Relaxed structures: amorphous Si66Ca34 oxynitride with 26% N

A learned potential made each cell by melting and quenching, and DFT then relaxed it at 0 K.

A cell of the glass, with its volume free (Ca14N16O44Si27), relaxed in r2SCAN+rVV10:
101
Lattice="10.9933 0 0 0 10.9933 0 0 0 10.9933" pbc="T T T"
N 10.252 7.12 0.083
O 2.175 2.263 0.297
N 6.676 3.163 0.251
Ca 8.362 5.74 0.394
N 2.995 10.715 0.424
Si 4.711 10.766 0.35
Ca 10.036 10.059 0.512
O 1.897 6.816 0.593
Si 6.654 8.395 0.574
O 0.361 4.019 0.708
Ca 9.036 2.331 0.754
O 4.608 5.459 1.008
N 5.344 9.322 0.996
O 5.093 1.112 1.185
Si 0.404 7.071 1.28
Ca 3.011 8.647 1.403
Si 6.161 2.273 1.596
O 10.567 0.885 1.804
O 0.675 8.596 1.939
O 7.359 7.814 1.958
O 7.458 1.54 2.228
Si 0.087 4.332 2.308
Si 5.495 5.009 2.293
O 7.132 5.216 2.25
N 9.471 3.931 2.428
Ca 1.613 1.263 2.498
N 0.319 6.003 2.573
N 5.346 3.384 2.786
N 9.314 9.232 2.963
O 1.262 3.546 3.231
Si 8.322 4.718 3.34
O 5.062 6.161 3.385
Si 8.302 7.915 3.364
Si 10.913 9.066 3.399
Ca 9.142 0.793 3.487
O 3.154 8.986 3.58
Ca 5.317 8.523 3.719
O 0.926 10.314 3.83
N 8.926 6.305 3.867
Si 10.671 6.304 4.184
O 2.841 5.459 4.369
Si 5.816 3.357 4.473
N 7.548 3.641 4.488
O 0.104 7.865 4.485
O 7.315 8.153 4.632
Si 2.335 9.872 4.636
Si 1.671 4.374 4.709
O 3.122 0.357 4.78
Si 4.349 5.794 4.864
O 5.567 10.303 5
O 5.229 1.96 5.104
N 0.267 5.149 5.209
O 9.917 2.354 5.337
Si 4.632 0.494 5.438
N 5.198 4.524 5.54
O 9.671 10.616 5.506
O 4.555 7.137 5.729
Si 8.383 3.017 5.881
O 2.189 3.373 5.879
Ca 7.546 9.966 5.973
O 1.995 9.27 6.062
Ca 7.172 6.198 6.201
Si 9.594 0.982 6.361
N 7.94 1.482 6.511
N 8.672 4.34 6.884
Ca 0.208 3.542 6.967
O 4.553 0.589 7.098
Ca 4.193 3.068 7.159
Ca 3.122 7.812 7.313
N 10.689 1.041 7.612
Ca 0.696 9.89 7.818
O 7.377 7.432 8.048
O 7.85 10.021 8.127
O 3.156 9.693 8.441
Si 4.019 0.017 8.547
O 5.965 2.726 8.532
Si 8.854 4.375 8.522
Ca 7.397 1.044 8.818
O 9.78 8.337 8.753
Si 8.108 8.616 8.815
O 9.946 5.544 8.95
N 1.203 7.144 8.893
O 3.066 1.268 9.057
Si 10.489 1.497 9.208
O 9.265 2.919 9.171
O 0.642 2.813 9.339
O 7.555 4.782 9.42
Si 10.576 7.016 9.403
O 5.074 4.843 9.522
Si 6.282 3.723 9.731
O 5.209 10.943 9.71
O 0.743 0.334 9.94
O 3.735 6.954 9.887
O 2.245 4.755 9.989
Si 2.173 6.409 10.018
O 9.341 0.736 10.134
Si 2.231 0.818 10.426
Si 4.942 6.068 10.535
O 7.821 8.874 10.492
Si 1.392 3.511 10.578
O 6.271 6.95 10.804

A cell of the glass, with its volume free (Ca14N16O46Si28), relaxed in r2SCAN+rVV10:
104
Lattice="10.9986 0 0 0 10.9986 0 0 0 10.9986" pbc="T T T"
Si 3.884 1.633 0.028
O 8.147 1.429 0.073
O 2.546 0.778 0.313
O 10.455 7.265 0.287
N 7.695 6.581 0.493
O 6.551 3.309 0.761
Ca 2.847 4.922 1.12
N 7.461 9.994 1.131
Si 9.169 6.809 1.229
O 2.204 7.348 1.245
O 0.991 10.092 1.264
N 4.016 2.606 1.371
Ca 9.93 1.846 1.643
Ca 5.581 7.645 1.589
O 9.78 5.43 1.948
Si 5.612 2.699 1.953
O 4.769 9.88 2.321
Si 6.207 10.586 2.266
O 6.221 1.201 2.369
Ca 2.182 0.856 2.529
Si 8.548 9.732 2.504
O 0.845 2.639 2.624
N 9.106 8.043 2.56
O 9.589 10.919 2.747
Ca 0.868 8.385 2.788
O 8.58 3.142 2.932
O 4.2 5.974 2.864
Si 9.255 4.545 3.224
O 1.908 5.022 3.322
O 5.647 3.42 3.391
N 7.221 10.079 3.6
Si 0.985 3.714 3.786
O 8.283 5.748 3.906
Ca 6.089 5.489 3.985
O 5.909 7.777 4.017
O 1.785 10.293 4.048
Si 3.093 5.963 4.056
Si 8.976 7.252 4.103
Ca 8.018 1.323 4.41
N 10.499 4.292 4.374
O 2.569 7.427 4.487
Ca 3.843 9.303 4.512
O 10.467 6.856 4.617
Si 6.756 8.931 4.793
O 1.888 3.115 5.029
Ca 4.503 2.718 5.149
O 10.782 9.23 5.249
N 8.251 8.21 5.302
N 3.602 5.052 5.539
Si 1.052 10.213 5.486
Si 10.628 5.506 5.573
O 3.924 0.583 5.68
O 6.303 1.497 5.973
N 5.816 9.601 6.029
O 0.462 0.63 6.128
O 6.302 5.108 6.133
O 9.191 2.279 6.177
Si 9.427 9.133 6.2
Si 2.099 4.236 6.275
Si 5.38 0.205 6.355
N 1.043 5.503 6.393
O 2.089 9.621 6.588
N 8.898 10.63 6.592
O 9.362 5.565 6.675
Si 9.887 0.952 6.751
Si 4.845 5.311 6.772
Ca 2.167 7.423 7.14
Ca 7.421 3.358 7.287
O 9.87 8.1 7.437
Ca 2.455 0.715 7.622
O 4.736 3.818 7.577
N 2.164 3.279 7.661
N 4.512 6.607 7.826
Si 9.431 6.621 7.934
O 4.989 0.167 8.006
Ca 6.254 8.461 8.095
O 10.291 1.332 8.322
Si 3.485 3.542 8.63
O 8.018 6.676 8.738
O 10.559 6.045 8.949
N 6.596 2.192 9.097
Si 5.905 0.717 9.261
Ca 10.819 3.629 9.302
O 3.573 2.182 9.505
Si 4.644 6.04 9.453
O 7.001 10.456 9.482
O 1.006 10.712 9.507
Si 10.619 0.582 9.727
O 3.566 4.772 9.705
O 6.084 5.327 9.659
O 1.691 7.286 9.683
N 8.436 4.111 9.9
Si 7.63 5.622 10.092
O 9.531 10.47 10.244
Si 0.442 6.392 10.311
Si 7.412 2.837 10.419
O 2.952 9.369 10.501
N 4.379 7.158 10.644
O 5.081 0.569 10.687
O 10.929 1.812 10.688
Si 8.018 10.81 10.74
O 0.914 4.963 10.833
Si 2.841 7.779 10.835
Si 1.793 10.392 10.934

A cell of the glass, with its volume free (Ca14N16O44Si27), relaxed in r2SCAN+rVV10:
101
Lattice="10.9294 0 0 0 10.9294 0 0 0 10.9294" pbc="T T T"
O 8.974 0.669 0.344
O 8.768 6.464 0.343
Si 7.322 5.73 0.498
Si 7.385 0.616 0.925
N 6.428 2.005 0.96
Ca 3.906 2.196 1.014
O 10.921 4.868 0.954
Si 1.616 4.522 1.147
Si 10.902 8.222 1.397
O 9.58 9.059 1.417
O 0.393 0.177 1.469
O 2.39 6.031 1.499
N 1.663 8.792 1.541
O 5.067 9.252 1.478
Ca 10.388 2.529 1.917
O 6.695 5.946 1.965
O 7.521 10.746 2.309
N 1.807 3.365 2.35
O 8.736 3.966 2.352
Si 1.481 10.307 2.393
Si 1.899 7.291 2.5
O 2.857 0.271 2.644
N 0.18 7.122 2.699
Si 7.023 6.576 3.42
O 8.499 7.288 3.408
Ca 5.943 9.74 3.44
Ca 9.306 9.986 3.575
O 4.127 4.1 3.73
Si 2.599 3.568 3.801
O 2.695 7.459 3.843
O 0.835 10.063 3.846
O 5.075 0.958 3.873
Si 8.611 4.374 3.853
Si 10.017 6.888 3.969
Si 3.535 0.67 4.121
O 5.897 7.481 4.055
O 9.983 1.096 4.296
O 7.222 5.196 4.305
Ca 5.977 2.928 4.457
N 9.947 5.243 4.479
O 2.721 2.07 4.573
O 8.279 3.034 4.728
O 1.724 4.559 4.797
Ca 4.166 6.147 4.797
O 10.276 7.846 5.228
O 7.757 9.967 5.334
O 3.24 10.539 5.3
Si 9.376 2.066 5.412
Ca 1.018 0.874 5.533
Si 0.249 4.598 5.482
Ca 1.575 8.656 5.521
O 10.743 3.004 5.721
O 3.592 7.661 6.554
O 6.301 2.955 6.713
Si 8.103 10.625 6.745
N 8.607 1.355 6.754
O 3.64 5.015 6.791
N 0.192 5.452 6.938
O 0.527 10.264 6.882
Ca 8.927 7.068 7.052
Ca 4.503 9.645 7.129
Si 7.696 2.726 7.561
N 8.735 4.021 7.64
Si 3.54 6.406 7.603
O 9.08 9.638 7.687
O 6.75 10.623 7.699
Ca 4.515 3.318 8.002
Si 10.279 4.324 8.098
O 0.097 7.99 8.067
Si 10.69 9.669 8.134
Si 0.72 6.435 8.271
O 0.575 3.263 8.379
O 4.988 6.31 8.445
O 2.72 10.202 8.412
O 4.81 0.837 8.551
O 7.334 7.735 8.609
N 2.314 6.587 8.764
Si 6.398 0.577 9.039
O 2.62 1.899 9.126
N 7.115 2.113 9.119
Si 3.35 0.468 9.221
N 10.453 5.61 9.243
Si 5.897 7.434 9.255
N 4.796 8.663 9.631
Si 1.343 2.827 9.772
N 10.798 10.111 9.754
Ca 2.119 8.69 9.985
O 5.054 3.605 10.249
Ca 8.575 9.025 10.293
Ca 3.902 5.612 10.529
N 6.595 10.593 10.499
Si 6.561 3 10.55
N 2.255 3.991 10.625
O 6.171 6.544 10.621
N 0.258 1.997 10.677
O 3.78 0.01 10.754
O 7.541 4.292 10.762
Si 10.599 0.468 10.851
Si 10.266 5.941 10.854
O 0.151 7.371 10.925
Si 5.09 9.737 10.914

A cell of the glass, with its volume free (Ca14N16O46Si28), relaxed in r2SCAN+rVV10:
104
Lattice="11.1156 0 0 0 11.1156 0 0 0 11.1156" pbc="T T T"
O 7.888 2.57 0.045
Ca 10.173 2.914 0.032
Si 2.641 1.752 0.05
Ca 1.54 5.308 0.129
O 4.141 7.411 0.298
N 7.258 0.144 0.533
Si 6.622 9.718 0.631
Ca 8.915 6.857 0.689
N 3.025 0.192 0.841
O 0.663 9.82 0.957
N 2.544 2.986 1.173
N 5.467 3.982 1.243
Si 0.659 8.172 1.178
Si 6.173 5.515 1.364
O 5.19 9.784 1.409
Ca 9.606 10.547 1.449
O 10.637 4.976 1.484
N 7.781 8.815 1.461
O 3.231 5.332 1.66
Si 3.87 3.833 1.818
Ca 6.718 2.088 1.94
Si 3.752 6.889 1.857
N 2.022 7.492 1.857
O 10.466 7.912 2.055
Si 4.047 10.689 2.08
O 10.516 1.469 2.157
O 7.63 5.455 2.22
O 5.387 6.637 2.298
O 4.7 1.001 2.697
Ca 1.622 1.819 3.039
Si 10.775 5.003 3.094
Si 7.744 9.185 3.106
N 3.355 9.777 3.275
O 8.312 2.299 3.449
O 3.935 3.377 3.444
Si 9.879 2.142 3.491
Si 1.892 7.048 3.507
O 9.078 10.003 3.571
O 10.845 3.481 3.683
O 0.959 5.752 3.734
Si 7.962 6.079 3.671
O 3.491 6.878 3.671
O 7.846 7.682 3.835
O 6.538 9.961 3.837
O 9.547 5.79 3.869
Si 4.409 1.872 4.094
O 0.895 10.736 4.199
Ca 5.076 8.414 4.44
Si 2.191 9.723 4.402
O 1.365 8.25 4.493
Ca 10.088 8.251 4.685
O 5.804 2.152 4.82
O 10.237 1.321 4.886
O 7.072 5.558 4.925
Ca 7.572 0.622 4.961
N 3.084 1.43 4.976
Si 0.014 0.116 5.507
Ca 5.03 4.163 5.752
O 2.793 9.962 5.923
O 10.254 10.091 6.19
Si 2.848 0.517 6.353
Si 7.815 5.93 6.421
O 8.819 4.679 6.536
O 8.578 7.324 6.488
O 1.139 0.635 6.614
O 5.303 8.118 6.634
N 3.769 5.834 6.867
O 8.067 2.216 7.011
O 7.423 10.818 7.011
O 6.457 5.731 7.344
O 1.043 5.205 7.399
Si 5.09 6.723 7.397
O 10.522 2.982 7.582
Si 8.95 3.478 7.615
N 3.865 0.456 7.691
Ca 8.796 9.202 7.742
O 4.633 3.151 7.889
Si 2.416 6.03 7.859
Si 7.676 0.931 7.998
O 1.931 2.898 8.072
Ca 3.763 9.223 8.084
Si 0.614 3.873 8.23
N 1.987 7.547 8.369
Ca 0.004 0.436 8.627
Si 4.719 1.534 8.628
Si 3.268 3.446 8.821
O 10.742 9.183 8.912
O 8.506 3.992 9.038
O 4.953 7.167 8.975
N 6.359 1.364 9.074
N 8.833 0.693 9.245
O 2.948 4.99 9.251
Si 0.962 8.39 9.344
O 0.299 4.155 9.78
N 3.78 2.254 9.949
Ca 6.49 3.979 9.894
O 1.993 9.639 9.884
Si 7.608 1.143 10.38
O 6.207 8.875 10.363
Si 5.516 7.366 10.491
N 1.105 1.099 10.587
O 0.493 7.534 10.757
N 6.617 6.171 10.975
Si 1.679 10.701 11.111

A cell of the glass, with its volume free (Ca15N16O47Si28), relaxed in r2SCAN+rVV10:
106
Lattice="11.2182 0 0 0 11.2182 0 0 0 11.2182" pbc="T T T"
O 6.993 8.756 0.001
Ca 3.224 9.458 0.256
O 8.321 3.51 0.871
Si 6.686 3.081 0.966
O 4.393 0.572 1.075
Si 9.884 3.308 1.381
N 4.769 7.827 1.439
Si 6.253 8.647 1.423
Ca 2.873 2.287 1.475
N 5.967 4.437 1.696
Si 0.997 4.965 1.655
O 0.969 6.614 1.937
N 6.817 1.638 1.959
O 2.42 4.386 2.083
Si 5.596 0.46 2.161
N 9.644 1.8 2.212
N 6.337 10.132 2.247
N 10.811 4.337 2.29
O 9.832 8.031 2.284
O 10.768 10.581 2.304
O 7.214 7.803 2.403
O 3 9.474 2.458
O 1.262 1.285 2.588
O 8.43 5.624 2.556
Si 10.961 0.917 2.865
Si 7.043 4.768 2.943
Si 8.555 7.186 2.887
Si 3.951 8.248 2.894
Si 8.116 1.841 3.057
Si 10.556 9.25 3.168
O 2.974 7.043 3.521
Si 1.331 7.105 3.458
Ca 3.956 4.808 3.577
O 0.799 8.661 3.628
O 4 2.579 3.678
N 7.78 3.411 3.791
N 5.166 0.287 3.904
Si 6.046 9.996 3.932
Ca 2.52 11.03 3.872
O 6.138 5.663 4.005
O 8.173 0.621 4.149
N 4.88 8.718 4.277
O 10.746 0.873 4.521
O 8.728 7.182 4.496
N 9.719 9.651 4.576
Ca 10.045 5.01 4.675
O 0.669 6.323 4.665
Si 4.701 1.683 4.799
Si 9.426 0.072 5.111
N 7.1 9.354 5.198
Si 8.653 8.594 5.393
Si 7.417 3.242 5.492
O 6.033 2.248 5.571
Si 5.955 5.535 5.659
Si 5.702 8.493 5.76
O 3.538 1.269 5.924
O 4.449 4.995 5.857
O 1.953 10.423 5.934
O 8.604 2.373 6.094
N 7.237 4.696 6.267
O 6.047 7.034 6.331
Ca 0.818 8.394 6.346
O 9.145 11.171 6.681
O 9.215 8.087 6.786
Si 2.561 0.329 6.894
O 10.331 4.959 6.915
O 5.134 9.427 6.936
Ca 7.142 0.934 7.337
Ca 10.093 2.557 7.664
O 1.529 1.213 7.811
O 3.071 8.203 7.933
Ca 4.206 4.362 7.977
Ca 8.038 6.289 7.978
O 1.217 6.412 8.002
O 0.351 9.438 8.145
O 3.516 10.936 8.08
Si 11.065 5.488 8.245
Si 4.146 9.415 8.225
O 5.473 2.422 8.277
Ca 9.312 9.63 8.45
O 7.34 8.31 8.742
O 8.062 2.617 8.857
O 0.36 4.025 8.88
Si 2.369 7.121 9.03
O 6.281 4.833 9.188
O 10.663 1.02 9.322
Si 6.57 3.21 9.253
O 10.057 6.23 9.256
Si 1.068 1.01 9.444
O 3.469 6.005 9.442
O 7.296 10.858 9.459
Si 6.611 9.346 9.717
Si 0.683 9.367 9.714
N 4.907 9.496 9.709
Ca 4.763 0.881 9.925
O 1.563 10.77 10.099
N 1.66 8.057 10.242
N 1.825 2.252 10.37
Si 0.71 3.512 10.398
O 10.479 9.276 10.488
Ca 8.744 1.261 10.59
N 6.11 2.567 10.741
Ca 5.141 5.907 11.048
O 10.524 2.998 11.112
O 1.004 4.922 11.204
Ca 10.797 7.181 11.197

A cell of the glass, with its volume free (Ca14N16O44Si27), relaxed in r2SCAN+rVV10:
101
Lattice="10.9335 0 0 0 10.9335 0 0 0 10.9335" pbc="T T T"
O 1.729 0.079 0.2
N 7.882 9.393 0.16
O 4.909 4.786 0.336
Si 1.369 9.404 0.645
Si 4.099 8.289 0.713
Si 8.692 10.68 0.769
O 5.058 2.03 0.943
Si 6.879 8.251 0.915
N 7.607 1.15 0.972
O 2.562 4.212 1.083
O 3.534 6.746 1.105
O 2.84 9.147 1.406
Si 3.819 5.209 1.51
N 5.382 8.817 1.65
O 9.929 3.917 1.721
N 0.211 9.177 1.816
Ca 4.285 0.046 2.067
Ca 9.769 6.947 2.062
O 7.576 7.312 2.056
Ca 1.138 2.923 2.302
N 9.03 10.876 2.512
Si 7.718 1.084 2.747
O 4.469 4.969 2.932
Si 10.573 10.297 2.911
O 0.684 0.645 3.206
O 3.009 1.786 3.247
Si 9.347 3.77 3.199
O 8.315 2.518 3.314
O 6.247 0.839 3.409
Ca 5.71 7.006 3.408
O 0.963 5.997 3.513
Ca 1.896 8.144 3.529
O 8.437 5.085 3.59
Ca 4.855 2.989 3.999
O 2.976 10.27 4.013
Si 2.112 0.698 4.108
O 10.724 3.717 4.12
O 10.668 9.356 4.252
Si 0.857 4.936 4.737
O 3.619 7.64 4.872
O 6.482 8.345 4.937
O 2.2 3.947 4.976
Si 8.16 5.373 5.183
Ca 5.067 9.994 5.173
O 8.714 6.877 5.385
O 6.562 5.421 5.599
O 8.407 1.211 5.692
N 1.778 1.286 5.667
Si 10.281 9.515 5.82
O 8.816 4.086 5.885
Si 7.669 8.058 5.99
O 4.156 2.616 6.136
Si 2.547 2.763 6.094
N 8.626 9.456 6.097
N 0.464 5.528 6.229
O 10.718 -0.001 6.366
O 0.286 8.362 6.424
Si 3.665 7.66 6.467
Si 8.68 2.587 6.564
Si 7.964 10.915 6.703
O 6.367 10.791 6.894
Si 0.608 1.314 7.026
O 4.563 6.42 7.043
Si 0.728 6.928 7.021
O 10.232 2.402 7.114
O 4.121 9.097 7.073
Si 6.166 6.058 7.156
O 2.304 7.34 7.38
O 1.701 2.746 7.52
N 7.091 7.45 7.456
N 7.383 2.634 7.567
Ca 5.359 1.675 7.862
O 8.622 0.16 8.218
Ca 0.104 4.342 8.27
N 6.194 5.055 8.483
O 10.905 6.726 8.467
N 0.589 0.458 8.627
Ca 2.501 9.493 8.645
Si 7.237 3.777 8.757
O 9.894 8.976 8.977
Ca 6.175 9.198 9.042
Si 9.946 10.593 9.009
O 8.728 4.28 9.297
Ca 4.073 6.19 9.374
O 2.019 4.99 9.516
Ca 8.074 6.534 9.471
Si 10.771 7.774 9.764
O 5.621 0.302 9.889
O 3.598 2.952 9.916
N 6.431 2.871 10.039
O 4.05 8.484 10.029
N 1.26 8.458 10.228
Si 0.668 1.015 10.288
Si 2.166 3.692 10.409
N 9.96 0.382 10.611
N 0.845 2.654 10.625
O 6.349 7.343 10.562
Si 4.957 3.266 10.756
O 9.885 6.926 10.791
Si 6.306 1.348 10.873
Ca 9.209 2.836 10.912
